Relaxed crystal structures

RbIn3O5 (Pnma), relaxed in HSE06:
{"group": "Pnma", "cell": {"a": 9.918, "b": 3.315, "c": 16.685}, "sites": [["Rb", "4c", 0.034, 0.25, 0.1305], ["In", "4c", 0.1107, 0.25, 0.6616], ["In", "4c", 0.185, 0.25, 0.3196], ["In", "4c", 0.3502, 0.25, 0.9885], ["O", "4c", 0.0242, 0.25, 0.425], ["O", "4c", 0.2236, 0.25, 0.887], ["O", "4c", 0.2271, 0.25, 0.5554], ["O", "4c", 0.3028, 0.25, 0.2152], ["O", "4c", 0.4329, 0.25, 0.7739]]}

CsLa3O5 (Pnma), relaxed in HSE06:
{"group": "Pnma", "cell": {"a": 11.156, "b": 3.749, "c": 18.378}, "sites": [["Cs", "4c", 0.0707, 0.25, 0.1388], ["La", "4c", 0.0728, 0.25, 0.6698], ["La", "4c", 0.2227, 0.25, 0.3259], ["La", "4c", 0.3481, 0.25, 0.9957], ["O", "4c", 0.0382, 0.25, 0.4203], ["O", "4c", 0.2047, 0.25, 0.5659], ["O", "4c", 0.216, 0.25, 0.8999], ["O", "4c", 0.3633, 0.25, 0.2321], ["O", "4c", 0.3866, 0.25, 0.7739]]}

CsLa3O5 (Pnma), relaxed in HSEsol:
{"group": "Pnma", "cell": {"a": 11.061, "b": 3.719, "c": 18.157}, "sites": [["Cs", "4c", 0.0809, 0.25, 0.1408], ["La", "4c", 0.0646, 0.25, 0.6714], ["La", "4c", 0.2315, 0.25, 0.3282], ["La", "4c", 0.3485, 0.25, 0.9975], ["O", "4c", 0.0417, 0.25, 0.4202], ["O", "4c", 0.2013, 0.25, 0.5693], ["O", "4c", 0.2123, 0.25, 0.9035], ["O", "4c", 0.3762, 0.25, 0.2361], ["O", "4c", 0.3758, 0.25, 0.774]]}

Pb3TiO5 (P21/m), relaxed in HSE06:
{"group": "P2_1/m", "cell": {"a": 16.111, "b": 3.814, "c": 4.97, "beta": 90.23}, "sites": [["Pb", "2e", 0.0661, 0.75, 0.2275], ["Pb", "2e", 0.1964, 0.25, 0.7474], ["Pb", "2e", 0.4343, 0.25, 0.7513], ["Ti", "2e", 0.3156, 0.75, 0.151], ["O", "2e", 0.0649, 0.25, -0.0232], ["O", "2e", 0.2006, 0.75, 0.0215], ["O", "2e", 0.3153, 0.25, 0.0279], ["O", "2e", 0.4298, 0.75, 0.0237], ["O", "2e", 0.3164, 0.75, 0.4941]]}

Cd3SiO5 (P4/nmm), relaxed in HSE06:
{"group": "P4/nmm", "origin": 2, "cell": {"a": 6.833, "c": 4.998}, "sites": [["Cd", "2c", 0.25, 0.25, 0.4632], ["Cd", "4d", 0, 0, 0], ["Si", "2b", 0.75, 0.25, 0.5], ["O", "2c", 0.25, 0.25, 0.8906], ["O", "8i", 0.25, 0.5611, 0.3009]]}
